Relaxed surfaces of YTiO3 (Pnma)

Miller indices refer to the conventional cell with roughly a = 5.7 Å, b = 7.6 Å, c = 5.3 Å. A slab's termination, or an adsorbate's site, needn't be the most stable one. Unless it was free, the lattice is the bulk crystal's, which may come from another functional.

A (100) slab with H added as an adsorbate (1 H, 24 O, 8 Ti and 8 Y atoms, net moment 7 μB), relaxed in r2SCAN+U with the first 12 atoms held:
41
Lattice="5.3318 0 0 0 7.6133 0 0 0 26.0559" pbc="T T F"
O 0.867 3.985 6.617
O 0.867 7.437 6.618
O 3.273 5.711 7.101
Y 0.04 1.905 7.237
Ti 2.521 3.944 7.478
Ti 2.52 7.479 7.48
O 2.125 1.905 7.737
Y 0.003 5.711 7.816
O 4.286 0.428 8.582
O 4.287 3.376 8.581
O 1.726 4.225 9.296
O 1.72 7.198 9.299
Y 2.861 1.907 9.89
O 4.689 5.708 10.037
Ti 0.029 3.818 10.334
Ti 0.029 7.602 10.333
O 0.692 1.907 10.553
Y 2.581 5.708 10.806
O 3.738 3.367 11.45
O 3.745 0.45 11.455
O 1.077 4.245 12.104
O 1.068 7.173 12.102
Y 5.25 1.897 12.753
O 3.359 5.728 12.985
Ti 2.698 0.01 13.218
Ti 2.694 3.802 13.222
O 2.03 1.899 13.509
Y 0.193 5.696 13.647
O 4.377 3.411 14.235
O 4.395 0.45 14.306
O 1.616 7.155 14.936
O 1.606 4.239 14.983
Y 2.654 1.912 15.728
O 4.755 5.736 15.785
Ti 5.213 0.027 16.099
Ti 5.155 3.659 16.054
O 0.566 1.864 16.347
Y 2.624 5.734 16.386
O 3.617 0.224 16.888
O 3.515 3.635 16.926
H 0.993 6.898 17.424

A (100) slab with H added as an adsorbate (1 H, 24 O, 8 Ti and 8 Y atoms, net moment 9 μB), relaxed in r2SCAN+U with the first 12 atoms held:
41
Lattice="5.3318 0 0 0 7.6133 0 0 0 26.0559" pbc="T T F"
O 0.867 3.985 6.617
O 0.867 7.437 6.618
O 3.273 5.711 7.101
Y 0.04 1.905 7.237
Ti 2.521 3.944 7.478
Ti 2.52 7.479 7.48
O 2.125 1.905 7.737
Y 0.003 5.711 7.816
O 4.286 0.428 8.582
O 4.287 3.376 8.581
O 1.726 4.225 9.296
O 1.72 7.198 9.299
Y 2.854 1.906 9.888
O 4.69 5.709 10.039
Ti 0.025 3.818 10.335
Ti 0.025 7.603 10.333
O 0.68 1.908 10.55
Y 2.578 5.705 10.805
O 3.728 0.446 11.441
O 3.732 3.37 11.45
O 1.053 4.247 12.129
O 1.053 7.155 12.099
Y 5.225 1.922 12.76
O 3.361 5.724 12.988
Ti 2.685 0.007 13.189
Ti 2.695 3.801 13.223
O 2.007 1.887 13.472
Y 0.176 5.724 13.667
O 4.371 0.421 14.264
O 4.305 3.336 14.318
O 1.67 4.275 14.962
O 1.618 7.203 14.965
Y 2.713 1.856 15.642
O 4.78 5.701 15.837
Ti 5.201 0.152 16.079
Ti 0.054 3.772 16.151
Y 2.664 5.787 16.338
O 0.646 1.905 16.42
O 3.527 0.209 16.935
O 3.469 3.556 17.084
H 3.493 3.341 18.021

A (100) slab (24 O, 8 Ti and 8 Y atoms, net moment 8 μB), relaxed in r2SCAN+U with the first 12 atoms held:
40
Lattice="5.3318 0 0 0 7.6133 0 0 0 26.0559" pbc="T T F"
O 0.867 3.985 6.617
O 0.867 7.437 6.618
O 3.273 5.711 7.101
Y 0.04 1.905 7.237
Ti 2.521 3.944 7.478
Ti 2.52 7.479 7.48
O 2.125 1.905 7.737
Y 0.003 5.711 7.816
O 4.286 0.428 8.582
O 4.287 3.376 8.581
O 1.726 4.225 9.296
O 1.72 7.198 9.299
Y 2.858 1.905 9.887
O 4.688 5.708 10.043
Ti 0.027 3.82 10.334
Ti 0.026 7.6 10.334
O 0.683 1.906 10.547
Y 2.577 5.711 10.812
O 3.731 0.442 11.447
O 3.731 3.366 11.449
O 1.065 4.248 12.108
O 1.063 7.172 12.106
Y 5.243 1.904 12.743
O 3.349 5.713 13.007
Ti 2.692 0.014 13.221
Ti 2.692 3.794 13.221
O 2.023 1.902 13.511
Y 0.193 5.712 13.667
O 4.388 0.42 14.261
O 4.385 3.39 14.26
O 1.62 4.234 14.973
O 1.621 7.184 14.973
Y 2.671 1.904 15.739
O 4.789 5.711 15.816
Ti 5.187 0.136 16.078
Ti 5.187 3.671 16.077
Y 2.706 5.711 16.317
O 0.608 1.904 16.452
O 3.534 0.178 16.938
O 3.534 3.629 16.937

A (100) slab with H2O added as an adsorbate (2 H, 49 O, 16 Ti and 16 Y atoms, net moment 16 μB), relaxed in r2SCAN+U with the first 24 atoms held:
83
Lattice="5.3318 7.6133 0 -5.3318 7.6133 0 0 0 26.0559" pbc="T T F"
O 0.87 3.984 6.618
O -4.461 7.435 6.618
O 0.871 7.435 6.618
O 0.871 11.596 6.618
O -2.055 5.709 7.105
O 3.279 5.709 7.107
Y 0.041 1.903 7.237
Y 0.042 9.516 7.237
Ti 2.523 3.943 7.48
Ti -2.809 7.476 7.479
Ti 2.524 7.475 7.48
Ti 2.523 11.556 7.479
O -3.207 9.517 7.741
O 2.127 9.516 7.74
Y 0.008 5.71 7.817
Y 0.01 13.322 7.819
O -1.043 3.377 8.582
O -1.043 8.042 8.581
O 4.289 8.043 8.583
O -1.043 10.989 8.582
O 1.721 4.224 9.296
O -3.612 7.192 9.294
O 1.721 7.194 9.295
O 1.72 11.838 9.294
Y -2.48 9.524 9.889
Y 2.863 9.512 9.889
O -0.642 5.706 10.041
O -0.648 13.323 10.042
Ti 0.025 3.814 10.338
Ti -5.306 7.6 10.334
Ti 0.027 7.603 10.33
Ti 0.023 11.436 10.334
O 0.688 9.524 10.545
O 0.677 1.902 10.554
Y -2.754 5.698 10.803
Y 2.575 5.712 10.815
O -1.596 8.064 11.431
O -1.603 3.354 11.454
O 3.728 8.043 11.458
O -1.604 10.988 11.453
O 1.054 4.253 12.105
O -4.269 7.152 12.098
O 1.07 7.178 12.1
O 1.047 11.858 12.131
Y -0.074 9.545 12.74
Y -0.128 1.894 12.766
O -1.968 5.717 12.97
O 3.348 5.695 13.029
Ti -2.63 3.797 13.226
Ti -2.632 7.626 13.173
Ti 2.683 7.629 13.241
Ti -2.66 11.408 13.219
O -3.334 9.518 13.446
O 2.023 9.509 13.533
Y 0.188 5.726 13.639
Y 0.19 13.363 13.677
O -0.969 8.08 14.226
O -1.001 3.316 14.31
O 4.398 7.947 14.275
O -0.997 10.95 14.311
O 1.627 11.901 14.934
O 1.615 4.241 14.987
O -3.705 7.217 14.952
O 1.606 7.186 14.975
Y -2.737 9.422 15.644
O -0.595 5.809 15.713
Y 2.804 9.603 15.757
Ti -0.127 7.824 16.026
Ti -0.036 11.291 15.996
O -0.456 13.23 16
Ti 5.201 7.744 16.123
Ti -0.053 3.868 16.193
Y -2.61 5.772 16.309
O 0.546 1.867 16.389
Y 2.641 5.761 16.371
O 0.709 9.571 16.458
O -1.776 7.844 16.934
O 3.526 7.797 16.945
O -1.793 3.748 16.96
O -1.839 11.066 17.006
O 1.144 4.833 17.72
H -1.962 10.927 17.947
H 0.702 4.966 18.557

A (100) slab with H2O added as an adsorbate (2 H, 49 O, 16 Ti and 16 Y atoms, net moment 16 μB), relaxed in r2SCAN+U with the first 24 atoms held:
83
Lattice="5.3318 7.6133 0 -5.3318 7.6133 0 0 0 26.0559" pbc="T T F"
O 0.87 3.984 6.618
O -4.461 7.435 6.618
O 0.871 7.435 6.618
O 0.871 11.596 6.618
O -2.055 5.709 7.105
O 3.279 5.709 7.107
Y 0.041 1.903 7.237
Y 0.042 9.516 7.237
Ti 2.523 3.943 7.48
Ti -2.809 7.476 7.479
Ti 2.524 7.475 7.48
Ti 2.523 11.556 7.479
O -3.207 9.517 7.741
O 2.127 9.516 7.74
Y 0.008 5.71 7.817
Y 0.01 13.322 7.819
O -1.043 3.377 8.582
O -1.043 8.042 8.581
O 4.289 8.043 8.583
O -1.043 10.989 8.582
O 1.721 4.224 9.296
O -3.612 7.192 9.294
O 1.721 7.194 9.295
O 1.72 11.838 9.294
Y -2.478 9.513 9.886
Y 2.861 9.524 9.892
O -0.647 5.706 10.041
O -0.643 13.324 10.041
Ti 0.023 3.819 10.344
Ti -5.304 7.605 10.336
Ti 0.026 7.596 10.325
Ti 0.024 11.432 10.332
O 0.681 9.514 10.542
O 0.684 1.908 10.558
Y -2.756 5.706 10.814
Y 2.578 5.705 10.806
O -1.603 8.042 11.441
O 3.74 8.063 11.448
O -1.607 10.97 11.438
O -1.605 3.371 11.464
O 1.045 4.26 12.125
O -4.267 7.176 12.108
O 1.071 7.164 12.103
O 1.056 11.867 12.101
Y -0.099 9.497 12.733
Y -0.1 1.906 12.773
O -1.985 5.699 13.021
O 3.366 5.701 12.979
Ti -2.638 7.632 13.217
Ti 2.708 7.625 13.201
Ti -2.637 11.409 13.203
Ti 2.664 11.411 13.239
O -3.307 9.516 13.498
O 1.998 9.524 13.485
Y 0.185 5.754 13.674
Y 0.191 13.328 13.651
O -0.917 7.951 14.229
O -0.958 10.955 14.247
O -1.009 3.335 14.331
O 4.327 8.085 14.287
O 1.611 4.259 14.934
O -3.733 7.225 14.964
O 1.634 7.19 14.96
O 1.644 11.89 15.004
Y 2.759 9.396 15.654
Y -2.702 9.562 15.741
O -0.568 13.278 15.743
Ti -0.073 3.727 16.025
O -0.47 5.666 15.988
Ti -0.097 7.799 16.066
Ti -0.127 11.265 16.051
Ti 5.27 7.61 16.214
Y 2.734 5.717 16.31
Y -2.699 5.839 16.367
O 0.699 9.516 16.423
O 0.574 2 16.472
O -1.738 7.895 16.899
O -1.809 11.254 16.926
O 3.53 7.75 16.952
O -1.918 3.56 17.111
O -4.234 6.742 17.724
H -1.811 3.27 18.022
H -3.886 7.37 18.364

A (100) slab with NH3 added as an adsorbate (3 H, 1 N, 48 O, 16 Ti and 16 Y atoms, net moment 16 μB), relaxed in r2SCAN+U with the first 24 atoms held:
84
Lattice="5.3318 7.6133 0 -5.3318 7.6133 0 0 0 26.0559" pbc="T T F"
O 0.87 3.984 6.618
O -4.461 7.435 6.618
O 0.871 7.435 6.618
O 0.871 11.596 6.618
O -2.055 5.709 7.105
O 3.279 5.709 7.107
Y 0.041 1.903 7.237
Y 0.042 9.516 7.237
Ti 2.523 3.943 7.48
Ti -2.809 7.476 7.479
Ti 2.524 7.475 7.48
Ti 2.523 11.556 7.479
O -3.207 9.517 7.741
O 2.127 9.516 7.74
Y 0.008 5.71 7.817
Y 0.01 13.322 7.819
O -1.043 3.377 8.582
O -1.043 8.042 8.581
O 4.289 8.043 8.583
O -1.043 10.989 8.582
O 1.721 4.224 9.296
O -3.612 7.192 9.294
O 1.721 7.194 9.295
O 1.72 11.838 9.294
Y -2.473 9.516 9.888
Y 2.859 9.516 9.888
O -0.646 5.71 10.043
O -0.646 13.323 10.042
Ti 0.027 3.82 10.335
Ti -5.306 7.598 10.335
Ti 0.027 7.599 10.335
Ti 0.026 11.434 10.335
O 0.685 1.902 10.551
O 0.685 9.516 10.55
Y -2.757 5.709 10.811
Y 2.576 5.709 10.814
O -1.601 3.365 11.447
O -1.601 8.054 11.448
O 3.73 8.053 11.449
O -1.601 10.979 11.449
O 1.066 4.247 12.109
O -4.269 7.169 12.108
O 1.065 7.171 12.109
O 1.063 11.862 12.108
Y -0.09 1.899 12.742
Y -0.09 9.52 12.742
O -1.977 5.709 13.008
O 3.349 5.71 13.007
Ti -2.64 3.793 13.217
Ti -2.64 7.625 13.217
Ti 2.693 7.627 13.225
Ti -2.639 11.405 13.225
O -3.31 9.515 13.51
O 2.022 9.516 13.511
Y 0.197 5.709 13.67
Y 0.188 13.322 13.678
O -0.949 3.383 14.26
O -0.95 8.037 14.26
O 4.392 8.024 14.261
O -0.94 11.009 14.262
O 1.624 4.221 14.978
O -3.702 7.186 14.973
O 1.623 7.197 14.977
O 1.63 11.846 14.973
Y -2.652 9.498 15.735
Y 2.677 9.533 15.736
O -0.52 5.709 15.823
O -0.535 13.323 15.836
Ti -0.135 3.656 16.067
Ti 5.19 7.748 16.081
Ti -0.135 7.761 16.067
Ti -0.142 11.285 16.082
Y -2.615 5.709 16.309
Y 2.688 5.711 16.334
O 0.625 1.892 16.468
O 0.623 9.526 16.467
O 3.545 7.823 16.95
O -1.784 3.634 16.955
O -1.784 7.784 16.955
O -1.786 11.209 16.952
N 2.008 5.671 18.746
H 2.476 4.841 19.101
H 1.049 5.645 19.07
H 2.45 6.487 19.159

A (100) slab with NH3 added as an adsorbate (3 H, 1 N, 48 O, 16 Ti and 16 Y atoms, net moment 16 μB), relaxed in r2SCAN+U with the first 24 atoms held:
84
Lattice="5.3318 7.6133 0 -5.3318 7.6133 0 0 0 26.0559" pbc="T T F"
O 0.87 3.984 6.618
O -4.461 7.435 6.618
O 0.871 7.435 6.618
O 0.871 11.596 6.618
O -2.055 5.709 7.105
O 3.279 5.709 7.107
Y 0.041 1.903 7.237
Y 0.042 9.516 7.237
Ti 2.523 3.943 7.48
Ti -2.809 7.476 7.479
Ti 2.524 7.475 7.48
Ti 2.523 11.556 7.479
O -3.207 9.517 7.741
O 2.127 9.516 7.74
Y 0.008 5.71 7.817
Y 0.01 13.322 7.819
O -1.043 3.377 8.582
O -1.043 8.042 8.581
O 4.289 8.043 8.583
O -1.043 10.989 8.582
O 1.721 4.224 9.296
O -3.612 7.192 9.294
O 1.721 7.194 9.295
O 1.72 11.838 9.294
Y -2.475 9.515 9.888
Y 2.861 9.517 9.889
O -0.646 5.71 10.043
O -0.644 13.325 10.043
Ti 0.028 3.818 10.336
Ti -5.306 7.602 10.337
Ti 0.025 7.598 10.333
Ti 0.026 11.431 10.332
O 0.684 9.513 10.546
O 0.684 1.9 10.554
Y -2.757 5.708 10.811
Y 2.577 5.716 10.812
O -1.6 3.366 11.449
O -1.605 8.05 11.449
O -1.598 10.976 11.443
O 3.731 8.057 11.456
O 1.069 4.257 12.1
O -4.28 7.171 12.116
O 1.06 7.177 12.113
O 1.066 11.859 12.102
Y -0.084 9.507 12.741
Y -0.103 1.897 12.761
O -1.989 5.715 13.009
O 3.356 5.708 13.005
Ti -2.641 3.786 13.221
Ti -2.644 7.626 13.216
Ti 2.694 7.63 13.228
Ti -2.638 11.406 13.204
O -3.312 9.514 13.489
O 2.015 9.52 13.516
Y 0.189 5.707 13.664
Y 0.19 13.309 13.659
O -0.939 3.411 14.254
O -0.959 8.04 14.27
O 4.339 8.079 14.306
O -0.945 10.984 14.253
O 1.63 4.232 14.955
O -3.716 7.187 14.989
O 1.614 7.178 14.974
O 1.624 11.857 14.958
Y -2.663 9.533 15.702
Y 2.737 9.452 15.737
O -0.54 5.72 15.817
O -0.537 13.275 15.8
Ti -0.128 3.675 16.074
Ti 5.242 7.655 16.136
Ti -0.142 7.759 16.075
Ti -0.124 11.251 16.067
Y -2.621 5.681 16.292
Y 2.713 5.69 16.3
O 0.614 1.945 16.416
O 0.654 9.503 16.455
O -1.788 3.618 16.937
O -1.774 11.213 16.941
O 3.536 7.731 16.966
O -1.793 7.807 16.97
N -4.364 7.377 18.219
H -3.385 7.691 18.225
H -4.923 8.135 18.603
H -4.472 6.6 18.861

A (100) slab with NH3 added as an adsorbate (3 H, 1 N, 48 O, 16 Ti and 16 Y atoms, net moment 16 μB), relaxed in r2SCAN+U with the first 24 atoms held:
84
Lattice="5.3318 7.6133 0 -5.3318 7.6133 0 0 0 26.0559" pbc="T T F"
O 0.87 3.984 6.618
O -4.461 7.435 6.618
O 0.871 7.435 6.618
O 0.871 11.596 6.618
O -2.055 5.709 7.105
O 3.279 5.709 7.107
Y 0.041 1.903 7.237
Y 0.042 9.516 7.237
Ti 2.523 3.943 7.48
Ti -2.809 7.476 7.479
Ti 2.524 7.475 7.48
Ti 2.523 11.556 7.479
O -3.207 9.517 7.741
O 2.127 9.516 7.74
Y 0.008 5.71 7.817
Y 0.01 13.322 7.819
O -1.043 3.377 8.582
O -1.043 8.042 8.581
O 4.289 8.043 8.583
O -1.043 10.989 8.582
O 1.721 4.224 9.296
O -3.612 7.192 9.294
O 1.721 7.194 9.295
O 1.72 11.838 9.294
Y -2.478 9.52 9.886
Y 2.86 9.508 9.891
O -0.642 5.708 10.04
O -0.648 13.325 10.043
Ti 0.029 3.814 10.336
Ti -5.309 7.6 10.344
Ti 0.024 7.6 10.331
Ti 0.026 11.436 10.325
O 0.681 9.518 10.543
O 0.685 1.896 10.559
Y -2.753 5.714 10.804
Y 2.575 5.712 10.817
O -1.592 3.356 11.444
O -1.607 8.064 11.436
O -1.605 10.991 11.445
O 3.726 8.046 11.463
O 1.062 4.241 12.114
O -4.287 7.159 12.123
O 1.055 7.162 12.102
O 1.072 11.871 12.101
Y -0.099 9.535 12.732
Y -0.099 1.901 12.773
O -1.964 5.719 12.978
O 3.344 5.718 13.029
Ti -2.622 3.793 13.197
Ti -2.636 7.624 13.198
Ti 2.662 7.622 13.237
Ti -2.639 11.4 13.221
O -3.305 9.518 13.499
O 1.997 9.508 13.481
Y 0.189 5.702 13.658
Y 0.186 13.277 13.67
O -0.957 8.075 14.247
O -0.914 11.083 14.23
O -1.008 3.339 14.28
O 4.322 8.081 14.329
O -3.714 7.16 14.925
O 1.595 4.192 14.984
O 1.642 7.149 15.002
O 1.636 11.837 14.955
Y 2.76 9.636 15.65
Y -2.704 9.474 15.743
O -0.568 5.758 15.754
Ti 5.268 7.692 16.021
Ti -0.127 7.772 16.049
O -0.44 13.365 16
Ti -0.095 11.231 16.067
Ti -0.053 3.811 16.232
Y -2.604 5.7 16.293
Y 2.655 5.596 16.359
O 0.703 9.517 16.432
O 0.573 1.802 16.467
O -1.805 7.778 16.932
O -1.743 11.144 16.89
O -1.797 3.664 16.956
O 3.422 7.865 17.1
N 1.095 4.731 17.859
H 3.523 8.148 18.014
H 0.418 5.279 18.381
H 1.503 4.081 18.525

A (100) slab (48 O, 16 Ti and 16 Y atoms, net moment 16 μB), relaxed in r2SCAN+U with the first 24 atoms held:
80
Lattice="5.3318 7.6133 0 -5.3318 7.6133 0 0 0 26.0559" pbc="T T F"
O 0.87 3.984 6.618
O -4.461 7.435 6.618
O 0.871 7.435 6.618
O 0.871 11.596 6.618
O -2.055 5.709 7.105
O 3.279 5.709 7.107
Y 0.041 1.903 7.237
Y 0.042 9.516 7.237
Ti 2.523 3.943 7.48
Ti -2.809 7.476 7.479
Ti 2.524 7.475 7.48
Ti 2.523 11.556 7.479
O -3.207 9.517 7.741
O 2.127 9.516 7.74
Y 0.008 5.71 7.817
Y 0.01 13.322 7.819
O -1.043 3.377 8.582
O -1.043 8.042 8.581
O 4.289 8.043 8.583
O -1.043 10.989 8.582
O 1.721 4.224 9.296
O -3.612 7.192 9.294
O 1.721 7.194 9.295
O 1.72 11.838 9.294
Y -2.473 9.516 9.889
Y 2.86 9.516 9.888
O -0.645 5.709 10.043
O -0.645 13.322 10.043
Ti 0.026 3.819 10.335
Ti -5.305 7.599 10.335
Ti 0.026 7.599 10.335
Ti 0.026 11.433 10.335
O 0.685 9.516 10.55
O 0.685 1.902 10.551
Y -2.756 5.709 10.811
Y 2.576 5.709 10.812
O -1.601 3.364 11.449
O -1.601 8.054 11.447
O 3.731 8.053 11.449
O -1.601 10.978 11.45
O 1.065 4.249 12.108
O -4.266 7.171 12.107
O 1.065 7.172 12.107
O 1.065 11.86 12.108
Y -0.09 1.903 12.745
Y -0.089 9.516 12.743
O -1.981 5.709 13.005
O 3.349 5.71 13.008
Ti -2.639 3.793 13.222
Ti -2.64 7.625 13.221
Ti 2.692 7.626 13.221
Ti -2.64 11.405 13.222
O -3.311 9.516 13.514
O 2.021 9.515 13.513
Y 0.193 5.71 13.667
Y 0.193 13.323 13.667
O -0.945 3.389 14.26
O -0.944 8.03 14.258
O 4.389 8.032 14.26
O -0.945 11.002 14.26
O 1.622 4.232 14.976
O -3.71 7.183 14.972
O 1.622 7.183 14.974
O 1.622 11.848 14.974
Y -2.663 9.517 15.739
Y 2.671 9.514 15.74
O -0.542 5.71 15.815
O -0.54 13.323 15.815
Ti -0.146 3.67 16.076
Ti -0.146 7.749 16.075
Ti 5.187 7.748 16.076
Ti -0.144 11.282 16.075
Y -2.626 5.71 16.318
Y 2.708 5.708 16.319
O 0.609 9.515 16.45
O 0.607 1.902 16.452
O -1.798 3.628 16.938
O -1.798 7.792 16.937
O 3.534 7.789 16.938
O -1.797 11.241 16.938
